Relaxed structures: F-43m BN(100) on P4/nmm PrOI(001)

10 cells of BN(100) on 4 of PrOI(001), with [02-1] along [100]; the film is strained by +1.7% and +1.7% in the plane and −0.8% along its normal. The learned potential PET-MAD placed the film on the substrate, for up to three pairs of terminations. DFT then relaxed up to 6 Å on each side of the interface, with the rest of the substrate held and the rest of the film rigid, and the same atoms of each slab alone.

The interface (80 B, 16 I, 80 N, 16 O and 16 Pr atoms), relaxed in r2SCAN+rVV10:
208
Lattice="8.2093 0 0 0 8.2093 0 0 0 44.8" pbc="T T F"
I 2.054 4.103 6.549
I 6.159 4.103 6.549
I 2.054 8.208 6.549
I 6.159 8.208 6.549
Pr 0.004 2.047 8.486
Pr 4.108 2.047 8.486
Pr 0.004 6.152 8.486
Pr 4.108 6.152 8.486
O 2.055 2.049 9.693
O 6.16 2.049 9.693
O 0.004 4.103 9.694
O 4.109 4.103 9.694
O 2.055 6.154 9.693
O 6.16 6.154 9.693
O 0.004 8.208 9.694
O 4.109 8.208 9.694
Pr 2.052 0 10.911
Pr 6.157 0 10.911
Pr 2.052 4.105 10.911
Pr 6.157 4.105 10.911
I 0 2.052 12.79
I 4.105 2.052 12.79
I 0 6.157 12.79
I 4.105 6.157 12.79
I 2.052 0 15.911
I 6.157 0 15.911
I 2.052 4.105 15.911
I 6.157 4.105 15.911
Pr 0 2.052 17.79
Pr 4.105 2.052 17.79
Pr 0 6.157 17.79
Pr 4.105 6.157 17.79
O 0 0 18.969
O 4.104 0 18.971
O 2.054 2.052 18.972
O 6.157 2.053 18.967
O 0 4.105 18.965
O 4.104 4.105 18.974
O 2.051 6.157 18.968
O 6.156 6.157 18.972
Pr 6.16 0.002 20.148
Pr 2.049 8.208 20.149
Pr 2.049 4.105 20.151
Pr 6.161 4.104 20.15
I 4.122 2.043 22.031
I 8.201 2.059 22.029
I 0.007 6.149 22.035
I 4.087 6.169 22.024
B 1.644 0.956 25.132
B 4.92 2.6 25.112
B 0.001 4.24 25.115
B 3.293 5.879 25.111
B 6.566 7.524 25.131
N 2.854 0.555 25.509
N 0.438 1.356 25.523
N 6.129 2.199 25.509
N 3.719 3.007 25.522
N 1.207 3.837 25.506
N 7.003 4.641 25.507
N 4.493 5.473 25.524
N 2.085 6.279 25.509
N 7.772 7.125 25.521
N 5.356 7.925 25.508
B 0.002 0.136 26.415
B 5.747 0.958 26.405
B 3.287 1.784 26.41
B 0.821 2.599 26.41
B 6.566 3.42 26.406
B 4.107 4.24 26.416
B 1.644 5.059 26.407
B 7.389 5.88 26.409
B 4.925 6.695 26.41
B 2.466 7.521 26.405
N 6.983 0.563 27.318
N 4.512 1.35 27.316
N 2.058 2.202 27.317
N 7.793 2.994 27.316
N 5.344 3.846 27.32
N 2.868 4.633 27.32
N 0.416 5.486 27.316
N 6.153 6.278 27.318
N 3.701 7.129 27.317
N 1.23 7.916 27.318
B 4.106 0.135 28.212
B 1.643 0.955 28.212
B 7.389 1.778 28.213
B 4.928 2.599 28.211
B 2.463 3.418 28.214
B 0.001 4.239 28.212
B 5.749 5.061 28.215
B 3.284 5.881 28.211
B 0.823 6.702 28.213
B 6.568 7.525 28.212
N 2.874 0.546 29.106
N 0.411 1.366 29.106
N 6.158 2.187 29.106
N 3.695 3.008 29.106
N 1.232 3.829 29.106
N 6.979 4.65 29.106
N 4.516 5.471 29.106
N 2.053 6.292 29.106
N 7.8 7.113 29.106
N 5.337 7.934 29.106
B 0.001 0.135 30.001
B 5.748 0.956 30.001
B 3.285 1.777 30.001
B 0.822 2.598 30.001
B 6.568 3.419 30.001
B 4.106 4.24 30.001
B 1.643 5.061 30.001
B 7.389 5.881 30.001
B 4.927 6.702 30.001
B 2.464 7.523 30.001
N 6.979 0.546 30.897
N 4.516 1.366 30.897
N 2.053 2.187 30.897
N 7.8 3.008 30.897
N 5.337 3.829 30.897
N 2.874 4.65 30.897
N 0.411 5.471 30.897
N 6.158 6.292 30.897
N 3.695 7.113 30.897
N 1.232 7.934 30.897
B 4.106 0.135 31.792
B 1.643 0.956 31.792
B 7.389 1.777 31.792
B 4.927 2.598 31.792
B 2.464 3.419 31.792
B 0.001 4.24 31.792
B 5.748 5.061 31.792
B 3.285 5.881 31.792
B 0.822 6.702 31.792
B 6.568 7.523 31.792
N 2.874 0.546 32.688
N 0.411 1.366 32.688
N 6.158 2.187 32.688
N 3.695 3.008 32.688
N 1.232 3.829 32.688
N 6.979 4.65 32.688
N 4.516 5.471 32.688
N 2.053 6.292 32.688
N 7.8 7.113 32.688
N 5.337 7.934 32.688
B 0.001 0.135 33.583
B 5.748 0.956 33.583
B 3.285 1.777 33.583
B 0.822 2.598 33.583
B 6.568 3.419 33.583
B 4.106 4.24 33.583
B 1.643 5.061 33.583
B 7.389 5.881 33.583
B 4.927 6.702 33.583
B 2.464 7.523 33.583
N 6.979 0.546 34.479
N 4.516 1.366 34.479
N 2.053 2.187 34.479
N 7.8 3.008 34.479
N 5.337 3.829 34.479
N 2.874 4.65 34.479
N 0.411 5.471 34.479
N 6.158 6.292 34.479
N 3.695 7.113 34.479
N 1.232 7.934 34.479
B 4.106 0.135 35.36
B 1.644 0.957 35.359
B 7.39 1.777 35.36
B 4.927 2.599 35.359
B 2.464 3.419 35.36
B 0.002 4.24 35.359
B 5.748 5.061 35.36
B 3.286 5.882 35.359
B 0.823 6.703 35.36
B 6.569 7.524 35.359
N 2.86 0.551 36.26
N 0.427 1.362 36.26
N 6.143 2.193 36.26
N 3.711 3.004 36.26
N 1.218 3.835 36.26
N 6.994 4.645 36.26
N 4.501 5.476 36.26
N 2.069 6.287 36.26
N 7.785 7.118 36.26
N 5.353 7.929 36.26
B 0.003 0.137 37.163
B 5.748 0.956 37.163
B 3.286 1.778 37.163
B 0.823 2.598 37.163
B 6.57 3.42 37.163
B 4.106 4.24 37.163
B 1.644 5.062 37.163
B 7.39 5.882 37.163
B 4.928 6.704 37.163
B 2.464 7.524 37.163
N 6.986 0.567 38.06
N 4.51 1.347 38.059
N 2.061 2.209 38.06
N 7.793 2.989 38.059
N 5.344 3.851 38.06
N 2.868 4.631 38.059
N 0.419 5.492 38.06
N 6.151 6.273 38.059
N 3.703 7.134 38.06
N 1.226 7.915 38.059
B 4.105 0.137 38.425
B 7.389 1.779 38.425
B 2.463 3.421 38.425
B 5.747 5.062 38.425
B 0.821 6.704 38.425

The strained slab of F-43m BN(100) alone (80 B and 80 N atoms), relaxed in r2SCAN+rVV10:
160
Lattice="8.2093 0 0 0 8.2093 0 0 0 26.88" pbc="T T F"
B 1.64 0.959 6.776
B 4.924 2.6 6.773
B 8.205 4.239 6.773
B 3.279 5.88 6.779
B 6.565 7.525 6.782
N 2.847 0.557 7.162
N 0.433 1.36 7.161
N 6.131 2.198 7.158
N 3.716 3.002 7.158
N 1.203 3.837 7.157
N 6.999 4.641 7.159
N 4.486 5.477 7.163
N 2.072 6.282 7.164
N 7.772 7.122 7.167
N 5.358 7.928 7.167
B 0 0.138 8.06
B 5.746 0.961 8.059
B 3.283 1.78 8.057
B 0.819 2.6 8.057
B 6.564 3.42 8.058
B 4.101 4.238 8.06
B 1.636 5.058 8.059
B 7.385 5.879 8.059
B 4.921 6.702 8.059
B 2.462 7.524 8.056
N 6.982 0.563 8.969
N 4.508 1.352 8.967
N 2.056 2.206 8.965
N 7.792 2.996 8.966
N 5.339 3.845 8.968
N 2.864 4.636 8.966
N 0.413 5.49 8.97
N 6.149 6.279 8.967
N 3.696 7.129 8.969
N 1.228 7.922 8.967
B 4.102 0.136 9.863
B 1.64 0.96 9.862
B 7.387 1.781 9.862
B 4.923 2.599 9.862
B 2.46 3.42 9.863
B 8.207 4.242 9.862
B 5.744 5.062 9.862
B 3.281 5.881 9.862
B 0.82 6.707 9.863
B 6.565 7.525 9.862
N 2.871 0.547 10.757
N 0.408 1.368 10.757
N 6.155 2.189 10.757
N 3.692 3.01 10.757
N 1.229 3.831 10.757
N 6.976 4.652 10.757
N 4.513 5.473 10.757
N 2.05 6.294 10.757
N 7.797 7.115 10.757
N 5.334 7.936 10.757
B 8.207 0.137 11.652
B 5.744 0.958 11.652
B 3.282 1.779 11.652
B 0.819 2.6 11.652
B 6.565 3.421 11.652
B 4.103 4.242 11.652
B 1.64 5.063 11.652
B 7.386 5.883 11.652
B 4.923 6.704 11.652
B 2.461 7.525 11.652
N 6.976 0.547 12.548
N 4.513 1.368 12.548
N 2.05 2.189 12.548
N 7.797 3.01 12.548
N 5.334 3.831 12.548
N 2.871 4.652 12.548
N 0.408 5.473 12.548
N 6.155 6.294 12.548
N 3.692 7.115 12.548
N 1.229 7.936 12.548
B 4.103 0.137 13.443
B 1.64 0.958 13.443
B 7.386 1.779 13.443
B 4.923 2.6 13.443
B 2.461 3.421 13.443
B 8.207 4.242 13.443
B 5.744 5.063 13.443
B 3.282 5.883 13.443
B 0.819 6.704 13.443
B 6.565 7.525 13.443
N 2.871 0.547 14.339
N 0.408 1.368 14.339
N 6.155 2.189 14.339
N 3.692 3.01 14.339
N 1.229 3.831 14.339
N 6.976 4.652 14.339
N 4.513 5.473 14.339
N 2.05 6.294 14.339
N 7.797 7.115 14.339
N 5.334 7.936 14.339
B 8.207 0.137 15.234
B 5.744 0.958 15.234
B 3.282 1.779 15.234
B 0.819 2.6 15.234
B 6.565 3.421 15.234
B 4.103 4.242 15.234
B 1.64 5.063 15.234
B 7.386 5.883 15.234
B 4.923 6.704 15.234
B 2.461 7.525 15.234
N 6.976 0.547 16.13
N 4.513 1.368 16.13
N 2.05 2.189 16.13
N 7.797 3.01 16.13
N 5.334 3.831 16.13
N 2.871 4.652 16.13
N 0.408 5.473 16.13
N 6.155 6.294 16.13
N 3.692 7.115 16.13
N 1.229 7.936 16.13
B 4.103 0.137 17.011
B 1.641 0.959 17.01
B 7.387 1.779 17.011
B 4.924 2.6 17.01
B 2.461 3.421 17.011
B 8.208 4.242 17.01
B 5.745 5.063 17.011
B 3.283 5.884 17.01
B 0.819 6.705 17.011
B 6.566 7.526 17.01
N 2.856 0.553 17.911
N 0.424 1.364 17.911
N 6.14 2.195 17.911
N 3.708 3.006 17.911
N 1.215 3.837 17.911
N 6.991 4.647 17.911
N 4.498 5.478 17.911
N 2.066 6.289 17.911
N 7.782 7.12 17.911
N 5.35 7.931 17.911
B -0.001 0.139 18.814
B 5.745 0.958 18.814
B 3.283 1.78 18.814
B 0.819 2.6 18.814
B 6.567 3.422 18.814
B 4.103 4.242 18.814
B 1.641 5.064 18.814
B 7.387 5.884 18.814
B 4.925 6.706 18.814
B 2.461 7.526 18.814
N 6.983 0.569 19.711
N 4.506 1.349 19.71
N 2.058 2.211 19.711
N 7.79 2.991 19.71
N 5.341 3.852 19.711
N 2.865 4.633 19.71
N 0.416 5.494 19.711
N 6.148 6.275 19.71
N 3.7 7.136 19.711
N 1.223 7.917 19.71
B 4.102 0.139 20.076
B 7.386 1.781 20.076
B 2.46 3.422 20.076
B 5.744 5.064 20.076
B 0.818 6.706 20.076

The strained slab of F-43m BN(100) alone (80 B and 80 N atoms), relaxed in r2SCAN+rVV10:
160
Lattice="8.2093 0 0 0 8.2093 0 0 0 28" pbc="T T F"
N 2.355 1.329 6.872
N 5.637 2.969 6.878
N 0.714 4.612 6.879
N 3.998 6.258 6.875
N 7.282 7.897 6.872
B 2.036 0.379 7.781
B 7.599 0.638 7.785
B 5.319 2.019 7.787
B 2.671 2.28 7.782
B 0.395 3.661 7.789
B 5.954 3.92 7.787
B 3.682 5.307 7.785
B 1.034 5.563 7.787
B 6.964 6.946 7.784
B 4.314 7.21 7.783
N 0.715 0.505 8.619
N 6.458 1.328 8.616
N 3.993 2.148 8.617
N 1.536 2.971 8.618
N 7.279 3.792 8.62
N 4.818 4.613 8.619
N 2.359 5.435 8.619
N 8.104 6.255 8.614
N 5.638 7.078 8.614
N 3.174 7.899 8.614
B 6.032 0.103 9.524
B 3.603 0.912 9.526
B 1.103 1.745 9.523
B 6.886 2.553 9.525
B 4.388 3.386 9.524
B 1.959 4.199 9.525
B 7.674 5.032 9.524
B 5.245 5.843 9.522
B 2.75 6.674 9.524
B 0.32 7.479 9.525
N 4.818 0.508 10.422
N 2.352 1.33 10.416
N 8.1 2.15 10.422
N 5.637 2.971 10.418
N 3.174 3.792 10.421
N 0.711 4.614 10.419
N 6.457 5.434 10.42
N 3.997 6.254 10.418
N 1.535 7.075 10.421
N 7.281 7.896 10.418
B 1.942 0.098 11.315
B 7.689 0.919 11.315
B 5.226 1.74 11.315
B 2.763 2.561 11.315
B 0.3 3.382 11.315
B 6.047 4.203 11.315
B 3.584 5.024 11.315
B 1.121 5.845 11.315
B 6.868 6.666 11.315
B 4.405 7.487 11.315
N 0.711 0.509 12.211
N 6.457 1.33 12.211
N 3.995 2.151 12.211
N 1.532 2.971 12.211
N 7.278 3.792 12.211
N 4.816 4.613 12.211
N 2.353 5.434 12.211
N 8.099 6.255 12.211
N 5.636 7.076 12.211
N 3.174 7.897 12.211
B 6.047 0.098 13.106
B 3.584 0.919 13.106
B 1.121 1.74 13.106
B 6.868 2.561 13.106
B 4.405 3.382 13.106
B 1.942 4.203 13.106
B 7.689 5.024 13.106
B 5.226 5.845 13.106
B 2.763 6.666 13.106
B 0.3 7.487 13.106
N 4.816 0.509 14.002
N 2.353 1.33 14.002
N 8.099 2.151 14.002
N 5.636 2.971 14.002
N 3.174 3.792 14.002
N 0.711 4.613 14.002
N 6.457 5.434 14.002
N 3.995 6.255 14.002
N 1.532 7.076 14.002
N 7.278 7.897 14.002
B 1.942 0.098 14.897
B 7.689 0.919 14.897
B 5.226 1.74 14.897
B 2.763 2.561 14.897
B 0.3 3.382 14.897
B 6.047 4.203 14.897
B 3.584 5.024 14.897
B 1.121 5.845 14.897
B 6.868 6.666 14.897
B 4.405 7.487 14.897
N 0.711 0.509 15.793
N 6.457 1.33 15.793
N 3.995 2.151 15.793
N 1.532 2.971 15.793
N 7.278 3.792 15.793
N 4.816 4.613 15.793
N 2.353 5.434 15.793
N 8.099 6.255 15.793
N 5.636 7.076 15.793
N 3.174 7.897 15.793
B 6.047 0.098 16.688
B 3.584 0.919 16.688
B 1.121 1.74 16.688
B 6.868 2.561 16.688
B 4.405 3.382 16.688
B 1.942 4.203 16.688
B 7.689 5.024 16.688
B 5.226 5.845 16.688
B 2.763 6.666 16.688
B 0.3 7.487 16.688
N 4.816 0.509 17.59
N 2.353 1.329 17.58
N 8.099 2.151 17.59
N 5.636 2.971 17.58
N 3.174 3.792 17.59
N 0.711 4.613 17.58
N 6.457 5.434 17.59
N 3.995 6.255 17.58
N 1.532 7.076 17.59
N 7.278 7.897 17.58
B 1.95 0.121 18.465
B 7.683 0.897 18.464
B 5.234 1.763 18.465
B 2.757 2.539 18.464
B 0.308 3.405 18.465
B 6.041 4.181 18.464
B 3.592 5.047 18.465
B 1.115 5.823 18.464
B 6.875 6.689 18.465
B 4.399 7.465 18.464
N 0.711 0.508 19.38
N 6.458 1.329 19.381
N 3.995 2.15 19.38
N 1.532 2.971 19.381
N 7.278 3.792 19.38
N 4.816 4.613 19.381
N 2.353 5.434 19.38
N 8.1 6.255 19.381
N 5.636 7.076 19.38
N 3.174 7.897 19.381
B 5.766 0.192 20.195
B 3.864 0.827 20.194
B 0.84 1.834 20.195
B 7.147 2.468 20.194
B 4.124 3.476 20.195
B 2.222 4.11 20.194
B 7.408 5.118 20.195
B 5.506 5.752 20.194
B 2.482 6.76 20.195
B 0.58 7.394 20.194
N 4.816 0.512 21.136
N 8.1 2.154 21.136
N 3.174 3.796 21.136
N 6.458 5.438 21.136
N 1.532 7.08 21.136
